Relaxed crystal structures

LiCrO2 (I41/amd), relaxed in r2SCAN:
{"group": "I4_1/amd", "origin": 2, "cell": {"a": 3.988, "c": 8.497}, "sites": [["Cr", "4a", 0, 0.75, 0.125], ["Li", "4b", 0, 0.25, 0.375], ["O", "8e", 0, 0.25, 0.6408]]}

LiCrTi2O6 (I41/amd), relaxed in r2SCAN:
{"group": "I4_1/amd", "origin": 2, "cell": {"a": 3.86, "c": 27.665}, "sites": [["Cr", "4a", 0, 0.75, 0.125], ["Li", "4b", 0, 0.25, 0.375], ["Ti", "8e", 0, 0.25, 0.541], ["O", "8e", 0, 0.25, 0.8036], ["O", "8e", 0, 0.25, 0.6131], ["O", "8e", 0, 0.25, 0.4699]]}
